Relaxed structures from a DFT study of the reaction MoO2Cl* → MoO2* + Cl* (further dissociation; following MoO2Cl2 → MoO2Cl* + Cl*; the grafted Mo is bonded to four Co of the surface) on bare Co(0001)

They can include metastable forms and reference structures, such as a clean host or a free molecule. Learned potentials proposed many of the starting structures, and made any amorphous part.

A slab (Cl2Co64MoO2, net moment 114.7 μB), relaxed in r2SCAN+rVV10 with the first 32 atoms held:
69
Lattice="9.8533 0 0 -4.9267 8.5332 0 0 0 22.5" pbc="T T F"
Co 0 1.422 6
Co 2.463 1.422 6
Co 4.927 1.422 6
Co 7.39 1.422 6
Co -1.232 3.555 6
Co 1.232 3.555 6
Co 3.695 3.555 6
Co 6.158 3.555 6
Co -2.463 5.689 6
Co 0 5.689 6
Co 2.463 5.689 6
Co 4.927 5.689 6
Co -3.695 7.822 6
Co -1.232 7.822 6
Co 1.232 7.822 6
Co 3.695 7.822 6
Co 1.232 0.711 8.001
Co 3.695 0.711 8.001
Co 6.158 0.711 8.001
Co 8.622 0.711 8.001
Co 0 2.844 8.001
Co 2.463 2.844 8.001
Co 4.927 2.844 8.001
Co 7.39 2.844 8.001
Co -1.232 4.978 8.001
Co 1.232 4.978 8.001
Co 3.695 4.978 8.001
Co 6.158 4.978 8.001
Co -2.463 7.111 8.001
Co 0 7.111 8.001
Co 2.463 7.111 8.001
Co 4.927 7.111 8.001
Co 1.233 3.555 10.043
Co 6.152 3.552 10.026
Co 4.913 5.707 10.039
Co -0.013 1.415 10.053
Co 2.458 1.425 10.051
Co 4.925 1.423 10.05
Co 7.395 1.422 10.068
Co -1.239 3.574 10.07
Co 3.695 3.561 10.057
Co -2.448 5.701 10.133
Co -0.014 5.681 10.063
Co 2.46 5.704 10.062
Co -3.694 7.81 10.086
Co -1.251 7.825 10.061
Co 1.235 7.821 10.055
Co 3.688 7.828 10.103
Co -0.007 7.113 11.943
Co 1.242 0.742 11.955
Co 3.701 0.731 11.968
Co 6.133 0.724 11.965
Co 8.621 0.756 12.048
Co 0.015 2.834 11.951
Co 7.364 2.847 11.96
Co 2.465 2.854 11.974
Co 4.928 2.852 11.987
Co 1.25 4.974 11.958
Co 3.693 4.954 11.973
Co 6.111 4.95 11.972
Co 4.938 7.075 12.033
Co -1.178 4.932 12.114
Co 2.419 7.095 12.051
Co -2.464 7.177 12.119
Cl 3.683 7.846 13.87
O -1.297 4.689 14.086
Mo -2.893 5.43 14.108
O -2.657 7.173 14.096
Cl 5.476 4.602 15.614

A slab (Cl2Co64MoO2, net moment 114.7 μB), relaxed in r2SCAN+rVV10 with the first 32 atoms held:
69
Lattice="9.8533 0 0 -4.9267 8.5332 0 0 0 22.5" pbc="T T F"
Co 0 1.422 6
Co 2.463 1.422 6
Co 4.927 1.422 6
Co 7.39 1.422 6
Co -1.232 3.555 6
Co 1.232 3.555 6
Co 3.695 3.555 6
Co 6.158 3.555 6
Co -2.463 5.689 6
Co 0 5.689 6
Co 2.463 5.689 6
Co 4.927 5.689 6
Co -3.695 7.822 6
Co -1.232 7.822 6
Co 1.232 7.822 6
Co 3.695 7.822 6
Co 1.232 0.711 8.001
Co 3.695 0.711 8.001
Co 6.158 0.711 8.001
Co 8.622 0.711 8.001
Co 0 2.844 8.001
Co 2.463 2.844 8.001
Co 4.927 2.844 8.001
Co 7.39 2.844 8.001
Co -1.232 4.978 8.001
Co 1.232 4.978 8.001
Co 3.695 4.978 8.001
Co 6.158 4.978 8.001
Co -2.463 7.111 8.001
Co 0 7.111 8.001
Co 2.463 7.111 8.001
Co 4.927 7.111 8.001
Co -0.01 1.418 10.04
Co 7.385 1.423 10.049
Co 2.457 5.694 10.035
Co 4.929 5.687 10.049
Co -1.245 7.81 10.043
Co 2.456 1.446 10.085
Co 4.924 1.44 10.074
Co 3.688 3.532 10.104
Co -1.239 3.568 10.053
Co 1.244 3.551 10.073
Co 6.138 3.56 10.079
Co -2.467 5.688 10.101
Co -0.017 5.688 10.063
Co -3.686 7.819 10.066
Co 1.219 7.826 10.051
Co 3.691 7.82 10.05
Co 3.684 4.99 11.947
Co 1.215 0.696 11.971
Co 3.693 0.673 11.973
Co 6.165 0.692 11.978
Co 8.623 0.71 11.967
Co -0.02 2.84 11.952
Co 7.403 2.824 11.954
Co 1.224 5.001 11.956
Co 6.118 4.986 12.024
Co 0.009 7.133 11.974
Co 2.456 7.108 11.967
Co 4.901 7.127 11.961
Co 2.393 2.873 12.145
Co 4.974 2.86 12.104
Co -1.2 4.962 12.051
Co -2.467 7.159 12.074
Cl -2.488 5.634 13.868
Mo 3.721 1.685 14.11
O 2.292 2.715 14.111
O 5.133 2.737 14.081
Cl 3.787 0.027 15.657

A slab (Cl2Co64MoO2, net moment 114.7 μB), relaxed in r2SCAN+rVV10 with the first 32 atoms held:
69
Lattice="9.8533 0 0 -4.9267 8.5332 0 0 0 22.5" pbc="T T F"
Co 0 1.422 6
Co 2.463 1.422 6
Co 4.927 1.422 6
Co 7.39 1.422 6
Co -1.232 3.555 6
Co 1.232 3.555 6
Co 3.695 3.555 6
Co 6.158 3.555 6
Co -2.463 5.689 6
Co 0 5.689 6
Co 2.463 5.689 6
Co 4.927 5.689 6
Co -3.695 7.822 6
Co -1.232 7.822 6
Co 1.232 7.822 6
Co 3.695 7.822 6
Co 1.232 0.711 8.001
Co 3.695 0.711 8.001
Co 6.158 0.711 8.001
Co 8.622 0.711 8.001
Co 0 2.844 8.001
Co 2.463 2.844 8.001
Co 4.927 2.844 8.001
Co 7.39 2.844 8.001
Co -1.232 4.978 8.001
Co 1.232 4.978 8.001
Co 3.695 4.978 8.001
Co 6.158 4.978 8.001
Co -2.463 7.111 8.001
Co 0 7.111 8.001
Co 2.463 7.111 8.001
Co 4.927 7.111 8.001
Co 7.389 1.43 10.047
Co 1.217 3.564 10.045
Co 2.46 5.696 10.033
Co -1.251 7.798 10.025
Co 3.692 7.826 10.044
Co 0.007 1.418 10.087
Co 2.452 1.415 10.082
Co 4.932 1.455 10.053
Co 3.702 3.539 10.076
Co -1.237 3.559 10.069
Co 6.135 3.562 10.1
Co -2.476 5.686 10.098
Co -0.024 5.689 10.058
Co 4.93 5.698 10.053
Co -3.689 7.831 10.082
Co 1.218 7.828 10.053
Co 3.764 0.644 11.931
Co 1.227 5.019 11.942
Co 3.682 4.991 11.947
Co 6.165 0.704 11.978
Co 8.603 0.704 11.967
Co -0.008 2.847 12.011
Co 7.388 2.823 11.967
Co 2.401 2.904 11.973
Co -1.205 4.957 12.044
Co 6.108 4.982 12.032
Co 0.02 7.114 11.967
Co 2.464 7.111 11.969
Co 4.912 7.146 11.965
Co 1.222 0.726 12.129
Co 4.895 2.837 12.144
Co -2.469 7.168 12.065
O 1.547 2.036 13.625
Cl -2.477 5.63 13.858
Mo 3.208 1.312 14.062
Cl 4.799 2.933 14.61
O -1.73 8.531 15.118

A slab (Cl2Co64MoO2, net moment 114.8 μB), relaxed in r2SCAN+rVV10 with the first 32 atoms held:
69
Lattice="9.8533 0 0 -4.9267 8.5332 0 0 0 22.5" pbc="T T F"
Co 0 1.422 6
Co 2.463 1.422 6
Co 4.927 1.422 6
Co 7.39 1.422 6
Co -1.232 3.556 6
Co 1.232 3.556 6
Co 3.695 3.556 6
Co 6.158 3.556 6
Co -2.463 5.689 6
Co 0 5.689 6
Co 2.463 5.689 6
Co 4.927 5.689 6
Co -3.695 7.822 6
Co -1.232 7.822 6
Co 1.232 7.822 6
Co 3.695 7.822 6
Co 1.232 0.711 8.001
Co 3.695 0.711 8.001
Co 6.158 0.711 8.001
Co 8.622 0.711 8.001
Co 0 2.844 8.001
Co 2.463 2.844 8.001
Co 4.927 2.844 8.001
Co 7.39 2.844 8.001
Co -1.232 4.978 8.001
Co 1.232 4.978 8.001
Co 3.695 4.978 8.001
Co 6.158 4.978 8.001
Co -2.463 7.111 8.001
Co 0 7.111 8.001
Co 2.463 7.111 8.001
Co 4.927 7.111 8.001
Co 1.245 3.543 10.041
Co -1.229 3.561 10.049
Co -0.027 5.714 10.018
Co 4.929 5.689 10.03
Co 0 1.421 10.05
Co 2.473 1.429 10.094
Co 4.922 1.419 10.076
Co 7.392 1.421 10.05
Co 3.687 3.543 10.067
Co 6.151 3.55 10.054
Co -2.464 5.706 10.063
Co 2.466 5.711 10.087
Co -3.686 7.828 10.058
Co -1.235 7.835 10.097
Co 1.238 7.807 10.096
Co 3.672 7.817 10.078
Co 1.134 4.974 11.927
Co 6.181 4.981 11.949
Co 4.938 7.109 11.945
Co 1.215 0.737 11.972
Co 6.185 0.716 11.966
Co 8.627 0.708 11.976
Co 0.003 2.841 11.983
Co 4.965 2.829 12.025
Co 7.389 2.844 11.97
Co -1.244 4.945 11.968
Co 3.745 4.961 11.954
Co 0.022 7.087 12.036
Co 3.701 0.742 12.051
Co 2.455 2.863 12.08
Co -2.503 7.101 12.056
Co 2.49 7.113 12.189
O 3.435 3.856 13.649
Cl -1.228 7.836 13.876
Mo 2.045 5.013 14.005
O 2.568 6.676 14.164
Cl 0.525 4.253 15.51

A slab (Cl2Co64MoO2, net moment 116 μB), relaxed in r2SCAN+rVV10 with the first 32 atoms held:
69
Lattice="9.8533 0 0 -4.9267 8.5332 0 0 0 22.5" pbc="T T F"
Co 0 1.422 6
Co 2.463 1.422 6
Co 4.927 1.422 6
Co 7.39 1.422 6
Co -1.232 3.556 6
Co 1.232 3.556 6
Co 3.695 3.556 6
Co 6.158 3.556 6
Co -2.463 5.689 6
Co 0 5.689 6
Co 2.463 5.689 6
Co 4.927 5.689 6
Co -3.695 7.822 6
Co -1.232 7.822 6
Co 1.232 7.822 6
Co 3.695 7.822 6
Co 1.232 0.711 8.001
Co 3.695 0.711 8.001
Co 6.158 0.711 8.001
Co 8.622 0.711 8.001
Co 0 2.844 8.001
Co 2.463 2.844 8.001
Co 4.927 2.844 8.001
Co 7.39 2.844 8.001
Co -1.232 4.978 8.001
Co 1.232 4.978 8.001
Co 3.695 4.978 8.001
Co 6.158 4.978 8.001
Co -2.463 7.111 8.001
Co 0 7.111 8.001
Co 2.463 7.111 8.001
Co 4.927 7.111 8.001
Co 4.919 1.408 10.04
Co 7.392 1.427 10.048
Co 6.149 3.557 10.037
Co -0.021 5.703 10
Co 2.466 5.735 10.048
Co 4.947 5.704 9.976
Co -0.001 1.413 10.072
Co 2.459 1.434 10.131
Co -1.213 3.547 10.063
Co 1.251 3.524 10.077
Co 3.653 3.534 10.054
Co -2.463 5.701 10.059
Co -3.69 7.837 10.067
Co -1.234 7.828 10.088
Co 1.239 7.807 10.094
Co 3.667 7.829 10.086
Co -1.234 4.969 11.947
Co 1.199 4.984 11.894
Co 3.775 4.988 11.878
Co 4.907 7.082 11.934
Co 1.221 0.698 12.031
Co 3.72 0.745 12.045
Co 6.176 0.729 11.953
Co 8.572 0.705 12.028
Co 4.926 2.851 11.951
Co 7.362 2.869 11.956
Co 6.16 4.987 11.959
Co -2.498 7.099 12.037
Co 0.035 7.073 12.027
Co 0.004 2.915 12.078
Co 2.509 2.81 12.331
Co 2.458 7.157 12.414
Mo 2.552 4.939 13.841
Cl -0.064 1.376 13.861
Cl -1.232 7.817 13.856
O 2.561 3.181 14.271
O 2.477 6.711 14.283

A slab (Cl2Co64MoO2, net moment 115.3 μB), relaxed in r2SCAN+rVV10 with the first 32 atoms held:
69
Lattice="9.8533 0 0 -4.9267 8.5332 0 0 0 22.5" pbc="T T F"
Co 0 1.422 6
Co 2.463 1.422 6
Co 4.927 1.422 6
Co 7.39 1.422 6
Co -1.232 3.556 6
Co 1.232 3.556 6
Co 3.695 3.556 6
Co 6.158 3.556 6
Co -2.463 5.689 6
Co 0 5.689 6
Co 2.463 5.689 6
Co 4.927 5.689 6
Co -3.695 7.822 6
Co -1.232 7.822 6
Co 1.232 7.822 6
Co 3.695 7.822 6
Co 1.232 0.711 8.001
Co 3.695 0.711 8.001
Co 6.158 0.711 8.001
Co 8.622 0.711 8.001
Co 0 2.844 8.001
Co 2.463 2.844 8.001
Co 4.927 2.844 8.001
Co 7.39 2.844 8.001
Co -1.232 4.978 8.001
Co 1.232 4.978 8.001
Co 3.695 4.978 8.001
Co 6.158 4.978 8.001
Co -2.463 7.111 8.001
Co 0 7.111 8.001
Co 2.463 7.111 8.001
Co 4.927 7.111 8.001
Co -2.466 5.704 10.047
Co -0.033 5.721 10.013
Co 4.936 5.701 10.011
Co -0.008 1.424 10.092
Co 2.46 1.424 10.085
Co 4.916 1.43 10.077
Co 7.392 1.417 10.055
Co -1.223 3.549 10.06
Co 1.236 3.535 10.053
Co 3.689 3.542 10.059
Co 6.14 3.548 10.061
Co 2.467 5.705 10.073
Co -3.69 7.837 10.062
Co -1.233 7.831 10.094
Co 1.231 7.804 10.103
Co 3.672 7.828 10.077
Co 1.13 4.974 11.909
Co 3.788 4.999 11.947
Co 6.2 4.988 11.942
Co 4.936 7.096 11.931
Co 1.238 0.71 12.017
Co 3.7 0.724 12.025
Co 6.165 0.73 11.954
Co 8.588 0.697 12.034
Co 2.453 2.842 12.032
Co 7.36 2.86 11.957
Co -1.245 4.951 11.957
Co -2.495 7.094 12.039
Co 4.942 2.839 12.087
Co -0.008 2.887 12.093
Co 0.023 7.079 12.068
Co 2.467 7.117 12.136
O 3.563 3.647 13.494
Cl -0.014 1.353 13.895
Mo 2.328 5.075 13.868
Cl -1.263 7.864 13.881
O 2.524 6.768 14.244

A slab (Cl2Co64MoO2, net moment 115.3 μB), relaxed in r2SCAN+rVV10 with the first 32 atoms held:
69
Lattice="9.8533 0 0 -4.9267 8.5332 0 0 0 22.5" pbc="T T F"
Co 0 1.422 6
Co 2.463 1.422 6
Co 4.927 1.422 6
Co 7.39 1.422 6
Co -1.232 3.556 6
Co 1.232 3.556 6
Co 3.695 3.556 6
Co 6.158 3.556 6
Co -2.463 5.689 6
Co 0 5.689 6
Co 2.463 5.689 6
Co 4.927 5.689 6
Co -3.695 7.822 6
Co -1.232 7.822 6
Co 1.232 7.822 6
Co 3.695 7.822 6
Co 1.232 0.711 8.001
Co 3.695 0.711 8.001
Co 6.158 0.711 8.001
Co 8.622 0.711 8.001
Co 0 2.844 8.001
Co 2.463 2.844 8.001
Co 4.927 2.844 8.001
Co 7.39 2.844 8.001
Co -1.232 4.978 8.001
Co 1.232 4.978 8.001
Co 3.695 4.978 8.001
Co 6.158 4.978 8.001
Co -2.463 7.111 8.001
Co 0 7.111 8.001
Co 2.463 7.111 8.001
Co 4.927 7.111 8.001
Co 1.232 3.542 10.049
Co 3.689 3.548 10.044
Co -0.041 5.708 10.021
Co 4.943 5.696 10.009
Co -3.687 7.828 10.044
Co -0.008 1.439 10.06
Co 2.471 1.426 10.073
Co 4.913 1.429 10.082
Co 7.383 1.431 10.052
Co 6.146 3.545 10.073
Co -1.231 3.558 10.102
Co -2.454 5.697 10.067
Co 2.471 5.715 10.077
Co -1.234 7.835 10.092
Co 1.237 7.802 10.095
Co 3.674 7.825 10.061
Co 1.208 0.725 11.948
Co 1.158 4.987 11.896
Co 3.79 4.996 11.942
Co 6.178 4.999 11.933
Co 4.938 7.119 11.934
Co 3.695 0.719 12.034
Co 6.167 0.713 11.952
Co 8.623 0.688 11.956
Co 2.43 2.825 12.037
Co 7.338 2.819 12.034
Co -1.243 4.972 12.045
Co -2.505 7.105 12.04
Co 0.026 7.076 12.05
Co 0.026 2.824 12.094
Co 4.935 2.836 12.071
Co 2.472 7.125 12.186
O 3.582 3.625 13.473
Cl -1.343 3.516 13.913
Mo 2.34 5.048 13.865
Cl -1.244 7.84 13.88
O 2.497 6.744 14.26

A slab (Cl2Co64MoO2, net moment 115.1 μB), relaxed in r2SCAN+rVV10 with the first 32 atoms held:
69
Lattice="9.8533 0 0 -4.9267 8.5332 0 0 0 22.5" pbc="T T F"
Co 0 1.422 6
Co 2.463 1.422 6
Co 4.927 1.422 6
Co 7.39 1.422 6
Co -1.232 3.556 6
Co 1.232 3.556 6
Co 3.695 3.556 6
Co 6.158 3.556 6
Co -2.463 5.689 6
Co 0 5.689 6
Co 2.463 5.689 6
Co 4.927 5.689 6
Co -3.695 7.822 6
Co -1.232 7.822 6
Co 1.232 7.822 6
Co 3.695 7.822 6
Co 1.232 0.711 8.001
Co 3.695 0.711 8.001
Co 6.158 0.711 8.001
Co 8.622 0.711 8.001
Co 0 2.844 8.001
Co 2.463 2.844 8.001
Co 4.927 2.844 8.001
Co 7.39 2.844 8.001
Co -1.232 4.978 8.001
Co 1.232 4.978 8.001
Co 3.695 4.978 8.001
Co 6.158 4.978 8.001
Co -2.463 7.111 8.001
Co 0 7.111 8.001
Co 2.463 7.111 8.001
Co 4.927 7.111 8.001
Co 0.004 1.413 10.012
Co 2.457 1.426 10.035
Co 4.912 1.416 10.027
Co 7.393 1.426 10.04
Co -1.236 3.555 10.046
Co 6.163 3.563 10.03
Co -2.458 5.706 10.021
Co 4.916 5.683 10.035
Co -3.694 7.811 10.045
Co 3.674 7.819 10.031
Co 1.237 3.581 10.069
Co 3.694 3.555 10.073
Co 0.031 5.699 10.1
Co -1.235 7.807 10.09
Co 1.215 7.821 10.094
Co 2.468 5.69 10.16
Co 1.204 0.706 11.934
Co 6.17 0.781 11.947
Co 4.985 2.828 11.945
Co 4.892 7.107 11.935
Co 3.687 0.747 11.994
Co 8.623 0.714 11.969
Co -0.01 2.783 11.951
Co 2.504 2.767 12.026
Co 7.378 2.853 12.013
Co -1.282 4.996 11.953
Co 6.173 4.986 11.954
Co -2.518 7.106 12.041
Co 3.793 4.968 12.083
Co 2.452 7.204 12.092
Co -0.042 7.17 12.162
Mo 1.222 4.947 12.528
O 2.692 4.089 13.375
O 1.288 6.584 13.453
Co -1.065 3.637 13.778
Cl -1.51 8.036 13.905
Cl -1.171 3.62 15.86
